Relaxed structures from a DFT study of an O vacancy in a stack of amorphous Al2O3 between Pt(111) electrodes

They can include metastable forms and reference structures, such as a clean host or a free molecule. Learned potentials proposed many of the starting structures, and made any amorphous part.

A periodic cell (Al58O86Pt75), relaxed in r2SCAN:
219
Lattice="10.0476 0 0 0.3865 10.0402 0 0.6893 0.0438 27.5804" pbc="T T T"
Pt 5.814 3.08 0.039
Pt 8.688 3.853 0.017
Pt 10.177 9.212 0.021
Pt 7.863 1.142 0.093
Pt 0.496 1.803 0.107
Pt 3.104 2.501 0.101
Pt 1.282 4.5 0.066
Pt 6.621 5.803 0.065
Pt 2.02 7.189 0.059
Pt 4.675 7.851 0.161
Pt 8.171 5.371 2.244
Pt 6.546 0.017 2.261
Pt 7.4 2.704 2.307
Pt 5.433 4.681 2.284
Pt 6.205 7.373 2.312
Pt 8.896 8.061 2.252
Pt 9.319 0.674 2.368
Pt 1.984 1.347 2.424
Pt 4.687 2.026 2.36
Pt 10.11 3.361 2.367
Pt 2.748 4.015 2.416
Pt 0.801 6.042 2.366
Pt 3.486 6.68 2.39
Pt 1.568 8.716 2.38
Pt 4.247 9.396 2.399
Pt 6.971 4.208 4.545
Pt 7.727 6.898 4.495
Pt 8.493 9.588 4.527
Pt 0.794 0.242 4.649
Pt 6.21 1.544 4.607
Pt 8.943 2.227 4.585
Pt 4.278 3.567 4.628
Pt 9.665 4.912 4.579
Pt 2.307 5.618 4.632
Pt 5.021 6.258 4.573
Pt 10.402 7.61 4.592
Pt 5.805 8.936 4.589
Pt 3.49 0.907 4.678
Pt 1.583 2.924 4.727
Pt 3.068 8.284 4.677
Pt 6.554 5.799 6.74
Pt 7.749 1.117 6.814
Pt 8.515 3.759 6.793
Pt 3.845 5.145 6.831
Pt 9.243 6.488 6.792
Pt 7.339 8.513 6.782
Pt 10.055 9.189 6.833
Pt 5.034 0.46 6.929
Pt 0.448 1.816 6.948
Pt 5.803 3.099 6.867
Pt 1.154 4.51 6.912
Pt 1.876 7.171 6.93
Pt 4.647 7.828 6.858
Pt 3.139 2.435 7.028
Pt 2.681 9.821 6.993
Pt 8.086 5.326 9.013
Pt 8.875 8.104 9.027
Pt 9.211 0.745 9.124
Pt 5.405 4.674 9.077
Pt 3.491 6.713 9.128
Pt 6.212 7.322 9.055
Pt 6.587 0.022 9.234
Pt 7.312 2.681 9.188
Pt 9.964 3.39 9.204
Pt 2.691 4.077 9.196
Pt 0.731 6.087 9.197
Pt 4.259 9.396 9.152
Pt 1.525 8.806 9.282
Pt 1.888 1.451 9.357
Pt 4.661 2.043 9.367
O 6.547 7.254 11.093
Al 9.229 4.636 11.337
Al 3.564 5.494 11.287
O 1.129 8.825 11.341
O 1.983 1.337 11.443
O 10.277 6.082 11.351
Al 6.497 8.987 11.381
O 4.919 2.148 11.515
O 7.546 4.582 11.986
O 5.127 4.901 12.004
O 4.905 9.456 12.024
Al 6.383 3.144 12.129
Al 1.287 7.24 12.111
Al 3.642 1.026 12.197
O 2.704 4.232 12.216
O 3.039 7.007 12.156
Al 0.909 0.202 12.444
O 10.013 3.486 12.399
Al 6.55 6.108 12.433
O 7.666 1.958 12.571
O 7.605 9.128 12.725
Al 1.572 3.233 13.15
Al 4.064 8.203 13.108
Al 4.162 3.932 13.276
O 2.908 9.81 13.307
O 9.869 9.766 13.385
O 5.454 7.103 13.474
Al 9.031 2.579 13.625
O 8.038 6.548 13.578
Al 8.92 8.141 13.587
Al 7.223 0.603 13.659
O 3.252 2.211 13.688
O 0.779 1.697 13.85
O 5.666 3.18 13.84
O 0.711 7.436 13.797
O 3.895 5.15 14.49
O 5.79 0.583 14.629
Al 2.304 0.893 14.757
O 8.835 3.917 14.758
O 1.501 4.048 14.78
O 8.305 1.438 14.928
O 3.531 7.851 14.865
Al 8.021 5.453 14.978
Al 1.799 8.009 15.118
Al 9.478 0.094 15.243
Al 4.974 6.591 15.159
Al 5.262 2.127 15.274
O 8.657 8.745 15.267
O 1.538 9.713 15.474
O 6.395 5.422 15.675
Al 2.901 4.595 15.837
O 3.705 0.848 15.989
Al 10.205 4.223 16.011
O 5.925 8.005 16.042
O 9.293 5.836 16.15
O 4.071 3.28 16.432
O 6.446 2.79 16.545
Al 7.473 8.696 16.56
Al 4.968 9.416 16.582
O 4.077 5.885 16.74
O 1.466 7.34 16.743
Al 8.056 1.997 16.884
Al 5.552 4.425 16.918
O 9.244 0.541 16.968
O 1.617 4.589 17.097
O 9.575 2.99 17.199
Al 9.888 6.886 17.397
O 6.548 9.977 17.441
Al 3.138 2.009 17.533
Al 0.581 1.47 17.614
Al 3.033 7.019 17.605
O 3.829 8.608 17.715
O 8.569 8.06 17.811
O 5.823 4.889 18.638
O 4.129 0.864 18.684
O 7.66 1.875 18.696
O 10.064 5.914 18.802
Al 1.645 4.579 18.867
Al 6.112 0.972 19.019
O 2.918 3.109 19.017
O 2.639 6.092 19.041
O 10.411 1.221 19.387
Al 3.925 9.249 19.435
Al 8.136 8.434 19.503
Al 9.095 2.504 19.804
Al 5.815 6.31 19.839
O 7.504 6.822 19.872
O 2.215 8.689 19.924
Al 6.331 3.8 19.987
O 4.601 7.556 19.963
O 10.565 3.803 20.087
O 8.063 4.01 20.077
Al 8.948 5.551 20.095
O 5.458 2.319 20.179
O 7.018 9.711 20.189
Al 3.646 2.037 20.345
O 9.415 9.102 20.448
Al 0.932 9.849 20.485
Al 2.828 7.003 20.558
O 3.62 0.242 20.983
O 5.775 5.077 21.165
O 8.617 1.637 21.299
O 2.293 5.525 21.495
Al 7.745 0.09 21.638
O 9.539 6.125 21.572
O 2.681 2.769 21.713
Al 1.295 4.024 21.684
O 1.131 0.053 22.177
O 3.19 7.649 22.217
Al 3.172 9.396 22.282
O 10.035 3.436 22.783
Al 8.903 7.045 22.841
O 8.643 8.859 22.832
Al 8.521 2.397 22.91
Al 6.16 5.212 22.892
O 7.066 1.138 23.149
Al 2.909 6.048 23.117
O 7.127 6.72 23.196
O 7.424 3.952 23.349
Al 3.094 2.866 23.451
O 4.738 2.703 23.649
O 2.172 4.425 23.725
O 4.617 5.61 23.741
Al 1.09 0.52 23.975
O 3.316 9.858 23.98
O 9.388 1.212 24.052
O 9.83 6.658 24.244
Al 5.977 1.819 24.4
O 1.79 2.103 24.438
Al 10.786 3.563 24.39
Al 9.053 9.646 24.382
O 2.573 6.844 24.721
Al 6.908 7.409 24.841
O 10.763 9.141 24.833
Al 7.789 4.25 25.093
O 5.191 7.87 25.101
Al 0.958 7.402 25.251
Al 4.392 9.5 25.335
O 5.378 0.53 25.434
Al 4.182 6.365 25.37
O 7.958 8.702 25.402
O 9.467 3.908 25.462
O 6.809 2.884 25.589
O 7.132 5.81 25.573
Pt 4.555 5.217 27.508
Pt 10.136 6.592 27.531
Pt 8.161 8.573 27.531
Pt 5.764 0.509 27.573
Pt 3.446 9.905 27.569

A periodic cell (Al58O86Pt75), relaxed in r2SCAN:
219
Lattice="10.0476 0 0 0.3865 10.0402 0 0.6893 0.0438 27.5804" pbc="T T T"
Pt 5.153 0.508 0.003
Pt 5.872 3.123 0.032
Pt 8.733 3.905 0.01
Pt 1.33 4.538 0.036
Pt 10.23 9.249 0.037
Pt 2.816 9.906 0.027
Pt 7.923 1.172 0.08
Pt 0.543 1.846 0.104
Pt 3.157 2.536 0.08
Pt 6.686 5.844 0.066
Pt 2.082 7.222 0.097
Pt 4.738 7.894 0.189
Pt 8.223 5.399 2.226
Pt 6.613 0.03 2.282
Pt 4.744 2.05 2.341
Pt 7.455 2.726 2.294
Pt 5.482 4.707 2.278
Pt 0.848 6.052 2.341
Pt 6.263 7.392 2.336
Pt 8.965 8.061 2.252
Pt 9.368 0.68 2.373
Pt 2.035 1.371 2.413
Pt 10.15 3.372 2.353
Pt 2.786 4.028 2.393
Pt 3.538 6.688 2.402
Pt 1.636 8.734 2.378
Pt 4.316 9.414 2.41
Pt 7.028 4.215 4.528
Pt 9.712 4.908 4.546
Pt 7.792 6.896 4.497
Pt 8.547 9.572 4.537
Pt 0.849 0.236 4.629
Pt 3.551 0.911 4.639
Pt 6.266 1.542 4.589
Pt 8.979 2.212 4.588
Pt 4.325 3.575 4.593
Pt 2.356 5.603 4.627
Pt 5.078 6.251 4.577
Pt 0.423 7.601 4.572
Pt 5.858 8.927 4.62
Pt 1.611 2.917 4.713
Pt 3.136 8.276 4.673
Pt 6.615 5.77 6.741
Pt 7.772 1.079 6.82
Pt 5.86 3.086 6.818
Pt 8.577 3.729 6.779
Pt 3.89 5.1 6.837
Pt 9.312 6.455 6.771
Pt 7.379 8.47 6.799
Pt 10.101 9.155 6.809
Pt 5.075 0.436 6.912
Pt 0.481 1.78 6.945
Pt 1.2 4.463 6.895
Pt 1.948 7.136 6.897
Pt 4.694 7.767 6.871
Pt 2.744 9.815 6.937
Pt 3.175 2.434 6.958
Pt 8.139 5.263 8.999
Pt 8.905 8.013 9.016
Pt 9.248 0.664 9.103
Pt 5.44 4.591 9.069
Pt 6.231 7.229 9.093
Pt 4.29 9.296 9.122
Pt 4.645 1.934 9.248
Pt 7.33 2.617 9.159
Pt 10.008 3.299 9.244
Pt 0.767 5.962 9.151
Pt 3.528 6.626 9.156
Pt 1.555 8.682 9.175
Pt 1.924 1.376 9.295
Pt 2.72 4.02 9.253
Pt 7.003 9.959 9.257
O 6.586 7.092 11.176
Al 9.295 4.501 11.276
Al 3.414 5.173 11.347
O 1.19 8.698 11.261
O 2.184 1.213 11.386
Al 6.373 3.027 11.448
O 10.28 5.946 11.431
Al 6.655 8.828 11.393
O 4.854 2.074 11.462
O 7.58 4.444 12.027
O 5.083 4.72 11.976
O 2.984 6.793 12.113
Al 1.251 7.158 12.071
O 5.079 9.272 12.142
Al 1.102 0.086 12.193
Al 3.807 0.837 12.172
O 7.582 1.907 12.192
Al 6.463 5.921 12.468
O 2.717 3.958 12.553
O 7.981 8.969 12.607
O 9.813 3.538 12.706
Al 4.04 7.997 13.049
O 9.75 0.251 13.25
Al 7.905 0.574 13.261
Al 4.363 3.688 13.34
O 2.995 9.763 13.257
Al 8.133 3.234 13.434
Al 1.3 3.551 13.527
O 5.351 6.865 13.534
O 7.871 6.372 13.687
O 10.629 7.558 13.709
Al 8.84 7.845 13.717
O 6.131 3.224 13.765
O 4.019 1.818 13.938
O 6.417 0.404 14.53
O 1.368 2.026 14.505
O 8.468 1.815 14.551
O 4.043 4.727 14.723
O 3.275 7.596 14.681
Al 2.642 0.78 14.786
Al 5.636 1.931 14.876
O 1.268 4.607 14.939
Al 10.028 0.885 14.951
O 8.492 4.057 15.088
Al 1.651 8.062 15.084
Al 4.756 6.561 15.231
Al 7.77 5.649 15.281
O 8.613 8.51 15.326
O 1.652 9.772 15.431
Al 7.079 9.178 15.752
O 5.572 8.211 15.868
Al 2.79 4.584 16.01
O 6.199 5.561 15.981
O 3.648 0.743 16.297
Al 8.176 2.484 16.326
Al 10.022 4.49 16.257
O 9.117 6.08 16.29
O 6.347 2.703 16.405
O 9.2 0.931 16.554
O 3.773 5.977 16.74
O 1.305 7.45 16.741
O 3.867 3.321 16.848
Al 5.397 4.275 16.917
Al 4.927 9.383 17.059
O 1.489 4.527 17.275
O 6.692 9.877 17.347
Al 9.713 7.269 17.392
O 9.181 3.416 17.457
Al 2.779 7.052 17.658
Al 3.523 1.856 17.755
O 3.676 8.503 17.914
Al 9.089 0.363 18.171
O 9.102 8.656 18.281
O 4.437 0.437 18.666
O 7.817 1.51 18.743
O 5.569 4.739 18.668
O 9.817 6.069 18.742
Al 1.153 4.943 18.896
Al 6.236 0.731 19.048
O 2.375 6.196 19.14
O 10.304 1.091 19.245
O 2.831 2.35 19.228
O 7.217 6.881 19.28
Al 9.146 2.606 19.598
Al 3.906 9.152 19.621
Al 5.631 6.259 19.705
Al 8.503 5.693 19.826
O 7.954 4.036 19.909
Al 8.274 8.293 19.923
Al 6.224 3.77 20.042
O 10.556 3.831 20.088
O 4.459 7.462 20.113
O 2.172 8.756 20.095
O 5.496 2.206 20.167
O 7.06 9.61 20.357
Al 0.979 10.011 20.61
Al 3.723 1.924 20.652
Al 2.696 7.044 20.686
O 9.45 9.355 20.722
O 3.714 0.171 21.128
O 8.847 6.86 21.089
O 5.811 5.138 21.151
O 8.682 1.867 21.25
O 2.127 5.571 21.605
Al 7.79 0.3 21.7
Al 1.35 3.954 21.652
O 2.751 2.829 21.861
O 1.215 0.249 22.256
O 3.067 7.686 22.328
Al 3.164 9.42 22.426
O 10.099 3.584 22.806
Al 8.783 7.296 22.779
Al 8.555 2.568 22.884
Al 6.143 5.337 22.909
O 8.513 9.056 22.96
O 7.082 1.382 23.068
Al 2.826 6.1 23.229
O 7.081 6.854 23.219
O 7.467 4.128 23.322
O 4.773 2.781 23.644
Al 3.125 2.97 23.629
O 4.593 5.7 23.745
O 2.239 4.504 23.916
O 10.002 6.746 23.86
Al 1.093 0.623 24.06
O 9.385 1.333 24.061
O 3.314 9.937 24.087
Al 6.015 1.903 24.398
Al 0.759 3.668 24.45
O 1.785 2.192 24.529
Al 9.055 9.778 24.484
O 2.562 6.935 24.807
O 10.745 9.214 24.832
Al 6.881 7.514 24.884
Al 7.786 4.353 25.091
O 5.176 7.947 25.111
Al 10.936 7.441 25.17
O 5.47 0.563 25.375
Al 4.182 6.442 25.416
Al 4.439 9.588 25.405
O 9.462 4.041 25.45
O 8.023 8.715 25.454
O 6.837 2.969 25.562
O 7.149 5.909 25.566
Pt 10.2 6.648 27.439
Pt 4.61 5.249 27.507
Pt 8.22 8.594 27.57

A periodic cell (Al58O87Pt75), relaxed in r2SCAN:
220
Lattice="10.0476 0 0 0.3865 10.0402 0 0.6893 0.0438 27.5804" pbc="T T T"
Pt 5.816 3.104 0.038
Pt 8.681 3.876 0.016
Pt 10.177 9.235 0.014
Pt 7.866 1.164 0.085
Pt 0.498 1.825 0.102
Pt 3.107 2.522 0.105
Pt 1.28 4.521 0.074
Pt 6.628 5.836 0.064
Pt 2.019 7.207 0.092
Pt 4.677 7.88 0.17
Pt 8.175 5.381 2.241
Pt 8.908 8.066 2.246
Pt 6.552 0.023 2.257
Pt 7.406 2.71 2.301
Pt 5.441 4.69 2.286
Pt 6.216 7.381 2.318
Pt 9.325 0.676 2.363
Pt 1.991 1.353 2.42
Pt 4.696 2.035 2.361
Pt 10.111 3.362 2.362
Pt 2.755 4.019 2.421
Pt 0.805 6.042 2.376
Pt 3.495 6.683 2.404
Pt 1.578 8.722 2.385
Pt 4.256 9.4 2.403
Pt 6.992 4.194 4.543
Pt 7.749 6.885 4.498
Pt 8.51 9.57 4.523
Pt 0.81 0.229 4.644
Pt 6.229 1.529 4.604
Pt 8.953 2.209 4.581
Pt 4.297 3.563 4.633
Pt 9.68 4.895 4.575
Pt 2.324 5.603 4.649
Pt 5.043 6.244 4.579
Pt 10.425 7.595 4.597
Pt 5.821 8.919 4.595
Pt 3.508 0.897 4.664
Pt 1.591 2.911 4.723
Pt 3.089 8.267 4.687
Pt 6.589 5.755 6.744
Pt 7.778 1.082 6.814
Pt 8.555 3.719 6.796
Pt 9.277 6.446 6.794
Pt 7.368 8.467 6.784
Pt 10.084 9.151 6.833
Pt 5.055 0.426 6.912
Pt 0.477 1.779 6.946
Pt 5.842 3.067 6.864
Pt 1.191 4.473 6.92
Pt 3.876 5.109 6.854
Pt 1.914 7.142 6.949
Pt 4.674 7.779 6.864
Pt 3.161 2.416 7.006
Pt 2.713 9.798 6.98
Pt 8.133 5.259 9.026
Pt 8.917 8.038 9.028
Pt 9.253 0.684 9.116
Pt 5.443 4.599 9.094
Pt 6.245 7.226 9.062
Pt 4.304 9.308 9.137
Pt 7.346 2.624 9.213
Pt 10.021 3.319 9.213
Pt 2.732 4.03 9.242
Pt 0.778 6.022 9.191
Pt 3.535 6.642 9.166
Pt 7.01 9.982 9.196
Pt 1.958 1.38 9.348
Pt 4.692 1.956 9.312
Pt 1.569 8.746 9.286
O 6.544 7.095 11.11
Al 9.256 4.608 11.282
O 10.339 6.025 11.335
O 1.247 8.819 11.343
Al 6.563 8.841 11.336
O 2.166 1.203 11.383
O 4.899 2.025 11.413
Al 3.542 5.249 11.365
Al 6.326 3.058 11.873
O 5.166 4.736 12.021
Al 1.355 7.213 12.044
O 5.017 9.325 12.031
O 7.619 4.461 12.126
O 3.082 6.849 12.108
Al 3.752 0.883 12.256
O 7.641 1.888 12.266
O 2.776 4.002 12.416
Al 1.086 0.232 12.494
O 9.92 3.496 12.485
Al 6.552 6.013 12.5
O 7.799 9.013 12.537
Al 4.077 8.093 13.107
Al 1.405 3.324 13.292
O 3.056 9.703 13.328
O 9.918 9.882 13.268
Al 7.671 0.525 13.398
Al 4.311 3.734 13.412
Al 8.449 3.042 13.464
O 5.447 6.989 13.532
Al 9.014 8.076 13.527
O 8.014 6.559 13.601
O 5.975 3.058 13.747
O 0.713 7.424 13.7
O 1.245 1.647 13.812
O 3.83 1.935 13.872
O 8.54 1.656 14.649
O 4.03 4.927 14.63
O 6.408 0.332 14.708
O 8.705 4.098 14.827
O 1.443 4.165 14.848
O 3.424 7.644 14.787
Al 2.463 0.87 14.945
Al 5.43 1.775 15.021
Al 9.595 0.256 15.105
Al 7.936 5.625 15.093
Al 1.745 7.965 15.084
O 8.853 8.77 15.166
Al 4.916 6.605 15.253
O 1.56 9.661 15.394
O 6.35 5.496 15.807
O 4.056 0.765 15.987
Al 10.117 4.33 16.022
Al 2.879 4.587 15.957
O 5.864 8.115 16.102
O 9.264 5.956 16.17
Al 7.44 9.018 16.211
O 6.375 2.724 16.404
O 1.87 1.674 16.678
O 4.002 3.376 16.707
O 9.15 0.677 16.82
O 3.943 5.963 16.77
O 1.371 7.404 16.751
Al 7.974 2.09 16.859
Al 5.518 4.336 16.885
Al 5.03 9.452 16.969
O 9.469 3.111 17.242
O 1.508 4.647 17.159
Al 9.761 7.094 17.349
O 6.717 10.063 17.487
Al 10.452 1.591 17.578
Al 3.352 1.991 17.597
Al 2.895 7.051 17.624
O 8.488 8.247 17.674
O 3.707 8.591 17.796
O 4.286 0.626 18.567
O 5.761 4.873 18.619
O 7.585 2.034 18.7
Al 1.234 4.913 18.841
O 9.857 6.057 18.772
Al 6.099 1.022 19.035
O 2.847 2.704 19.116
O 2.447 6.185 19.096
O 10.325 1.282 19.308
Al 8.022 8.595 19.345
Al 3.867 9.243 19.502
Al 9.043 2.621 19.785
Al 5.711 6.325 19.782
O 7.357 6.967 19.759
Al 6.287 3.816 19.974
O 4.491 7.549 20.023
O 2.147 8.764 20
O 10.532 3.854 20.055
O 8.013 4.125 20.096
Al 8.713 5.756 20.075
O 5.396 2.338 20.199
O 6.957 9.798 20.219
O 9.329 9.188 20.36
Al 3.608 2.068 20.54
Al 10.894 9.937 20.467
Al 2.726 7.053 20.623
O 3.587 0.282 21.009
O 5.744 5.126 21.145
O 8.604 1.718 21.279
O 9.435 6.267 21.504
Al 7.723 0.149 21.607
Al 1.264 4.047 21.641
O 2.211 5.572 21.57
O 2.64 2.851 21.832
O 1.06 0.166 22.167
O 3.083 7.713 22.268
Al 3.076 9.458 22.291
O 10.025 3.531 22.785
Al 8.879 7.139 22.836
O 8.645 8.947 22.812
Al 8.495 2.478 22.899
Al 6.129 5.295 22.874
O 7.046 1.203 23.134
Al 2.843 6.115 23.183
O 7.104 6.798 23.195
O 7.392 4.025 23.337
Al 3.062 2.973 23.57
O 4.707 2.743 23.657
O 4.588 5.682 23.741
O 2.175 4.523 23.885
Al 1.042 0.618 23.985
O 3.261 9.942 23.979
O 9.348 1.308 24.053
O 9.866 6.717 24.189
Al 5.955 1.86 24.396
Al 10.747 3.665 24.412
Al 9.012 9.738 24.368
O 1.733 2.186 24.495
O 2.568 6.952 24.781
Al 6.877 7.473 24.844
O 10.72 9.228 24.826
Al 7.739 4.307 25.087
O 5.165 7.932 25.105
Al 0.926 7.491 25.252
Al 4.351 9.558 25.323
O 5.355 0.569 25.424
Al 4.176 6.421 25.389
O 7.949 8.752 25.385
O 9.415 3.981 25.467
O 6.779 2.929 25.581
O 7.1 5.871 25.57
Pt 4.556 5.242 27.513
Pt 10.135 6.62 27.521
Pt 8.161 8.601 27.523
Pt 5.767 0.531 27.568
Pt 3.446 9.925 27.574

A periodic cell (Al58O86Pt75), relaxed in HSE06:
219
Lattice="10.0476 0 0 0.3865 10.0402 0 0.6893 0.0438 27.5804" pbc="T T T"
Pt 5.177 0.486 0.013
Pt 5.872 3.093 0.032
Pt 6.688 5.826 0.024
Pt 7.948 1.191 0.144
Pt 3.141 2.541 0.145
Pt 1.362 4.552 0.087
Pt 2.119 7.226 0.082
Pt 10.253 9.23 0.088
Pt 2.832 9.915 0.08
Pt 0.543 1.842 0.202
Pt 4.766 7.9 0.207
Pt 8.251 5.385 2.167
Pt 8.925 8.058 2.213
Pt 7.498 2.708 2.322
Pt 5.526 4.707 2.264
Pt 0.833 6.082 2.333
Pt 6.242 7.353 2.309
Pt 6.969 10.033 2.284
Pt 4.809 2.06 2.369
Pt 10.146 3.366 2.402
Pt 2.794 4.017 2.444
Pt 3.513 6.666 2.416
Pt 1.634 8.741 2.406
Pt 4.317 9.399 2.449
Pt 9.372 0.657 2.455
Pt 2.055 1.373 2.489
Pt 7.75 6.885 4.426
Pt 7.056 4.202 4.493
Pt 9.677 4.905 4.53
Pt 8.542 9.542 4.538
Pt 3.596 0.915 4.637
Pt 6.318 1.501 4.636
Pt 4.348 3.593 4.583
Pt 2.283 5.618 4.632
Pt 5.016 6.245 4.568
Pt 10.418 7.626 4.553
Pt 5.841 8.87 4.631
Pt 0.885 0.25 4.71
Pt 9.029 2.179 4.662
Pt 3.075 8.275 4.694
Pt 1.629 2.932 4.791
Pt 6.554 5.789 6.675
Pt 9.24 6.477 6.71
Pt 7.769 1.076 6.846
Pt 5.843 3.097 6.788
Pt 8.548 3.698 6.778
Pt 3.821 5.134 6.821
Pt 7.342 8.493 6.768
Pt 10.104 9.191 6.811
Pt 5.062 0.415 6.912
Pt 1.148 4.498 6.902
Pt 1.878 7.167 6.902
Pt 4.648 7.788 6.883
Pt 0.552 1.812 7.046
Pt 3.248 2.434 6.996
Pt 2.739 9.84 6.974
Pt 8.065 5.296 8.925
Pt 5.378 4.628 9.006
Pt 8.848 8.078 8.952
Pt 9.169 0.725 9.094
Pt 0.704 6.011 9.13
Pt 3.478 6.689 9.123
Pt 6.168 7.273 9.091
Pt 4.238 9.388 9.116
Pt 7.229 2.662 9.165
Pt 9.911 3.352 9.231
Pt 1.512 8.768 9.204
Pt 6.949 10.013 9.243
Pt 4.518 2.023 9.307
Pt 2.665 4.094 9.253
Pt 1.81 1.471 9.401
O 6.574 7.107 11.13
Al 9.298 4.531 11.25
O 1.194 8.728 11.241
Al 3.424 5.181 11.319
O 10.246 6.009 11.337
O 2.175 1.244 11.429
O 4.86 2.062 11.437
Al 6.643 8.845 11.361
Al 6.371 3.037 11.5
O 7.598 4.473 12.01
O 5.09 4.728 11.953
Al 1.251 7.172 12.024
O 2.977 6.798 12.086
O 5.076 9.269 12.139
Al 1.11 0.09 12.212
Al 3.81 0.832 12.166
O 7.636 1.931 12.169
Al 6.469 5.943 12.435
O 2.738 3.982 12.558
O 7.979 8.998 12.566
O 9.851 3.589 12.678
Al 4.034 7.992 13.034
Al 7.917 0.593 13.241
O 9.748 0.235 13.255
Al 4.366 3.707 13.326
O 3 9.747 13.255
Al 8.186 3.261 13.398
Al 1.325 3.541 13.516
O 5.34 6.854 13.514
O 6.131 3.208 13.668
O 7.868 6.417 13.654
O 10.635 7.56 13.673
Al 8.846 7.883 13.68
O 4.028 1.806 13.931
O 6.447 0.43 14.506
O 8.501 1.848 14.528
O 1.374 2.008 14.477
O 3.275 7.576 14.668
Al 2.649 0.771 14.782
Al 5.657 1.953 14.825
O 4.095 4.672 14.767
Al 10.032 0.88 14.949
O 1.3 4.584 14.936
O 8.492 4.103 15.026
Al 1.652 8.054 15.065
Al 7.785 5.692 15.249
Al 4.776 6.584 15.226
O 8.611 8.534 15.288
O 1.652 9.764 15.419
Al 7.088 9.206 15.731
O 5.575 8.244 15.837
Al 2.804 4.568 16.023
O 6.22 5.602 15.969
Al 10.033 4.513 16.226
O 3.632 0.737 16.308
Al 8.182 2.514 16.275
O 6.352 2.74 16.334
O 9.137 6.107 16.263
O 9.182 0.936 16.54
O 3.793 5.971 16.732
O 1.319 7.453 16.734
O 3.868 3.322 16.898
Al 5.386 4.306 16.876
Al 4.936 9.388 17.055
O 1.49 4.553 17.269
O 6.702 9.891 17.332
O 9.188 3.436 17.381
Al 9.732 7.265 17.399
Al 2.788 7.039 17.654
Al 3.531 1.839 17.763
O 3.701 8.482 17.911
Al 9.079 0.378 18.161
O 9.123 8.66 18.286
O 4.457 0.413 18.669
O 5.592 4.742 18.652
O 9.808 6.061 18.739
O 7.819 1.519 18.755
Al 1.141 4.935 18.894
Al 6.247 0.722 19.053
O 2.365 6.19 19.135
O 2.809 2.274 19.233
O 10.28 1.079 19.271
O 7.229 6.878 19.292
Al 3.921 9.129 19.62
Al 9.14 2.572 19.669
Al 5.65 6.244 19.708
Al 8.502 5.681 19.831
O 7.967 4.02 19.907
Al 8.297 8.283 19.931
Al 6.232 3.76 20.02
O 10.561 3.82 20.096
O 4.467 7.436 20.104
O 2.19 8.739 20.091
O 5.49 2.201 20.15
O 7.083 9.603 20.36
Al 3.726 1.889 20.646
Al 0.994 9.981 20.615
Al 2.712 7.025 20.682
O 9.465 9.332 20.754
O 3.736 0.14 21.132
O 8.854 6.839 21.097
O 5.836 5.116 21.152
O 8.649 1.847 21.287
O 2.15 5.552 21.599
Al 7.792 0.27 21.725
Al 1.368 3.94 21.665
O 2.769 2.808 21.853
O 1.243 0.221 22.256
O 3.094 7.66 22.322
Al 3.189 9.391 22.435
O 10.102 3.552 22.804
Al 8.783 7.267 22.788
Al 8.554 2.538 22.924
Al 6.158 5.31 22.923
O 8.502 9.022 22.971
O 7.096 1.334 23.135
Al 2.856 6.07 23.222
O 7.088 6.825 23.236
O 7.47 4.093 23.356
Al 3.134 2.935 23.62
O 4.774 2.718 23.671
O 4.608 5.666 23.763
O 2.242 4.467 23.886
O 9.995 6.728 23.874
Al 1.11 0.59 24.06
O 9.407 1.301 24.064
O 3.332 9.904 24.102
Al 0.77 3.628 24.439
Al 6.016 1.871 24.451
O 1.799 2.161 24.524
Al 9.069 9.75 24.479
O 2.567 6.897 24.789
O 10.754 9.189 24.823
Al 6.887 7.495 24.9
Al 7.799 4.323 25.125
O 5.181 7.93 25.12
Al 10.952 7.422 25.163
Al 4.178 6.432 25.437
O 5.454 0.558 25.467
O 9.481 3.983 25.456
O 8.02 8.714 25.464
Al 4.431 9.558 25.45
O 6.835 2.953 25.601
O 7.164 5.889 25.573
Pt 10.23 6.659 27.428
Pt 8.264 8.589 27.525
Pt 9.448 4.002 27.559
Pt 4.619 5.255 27.552
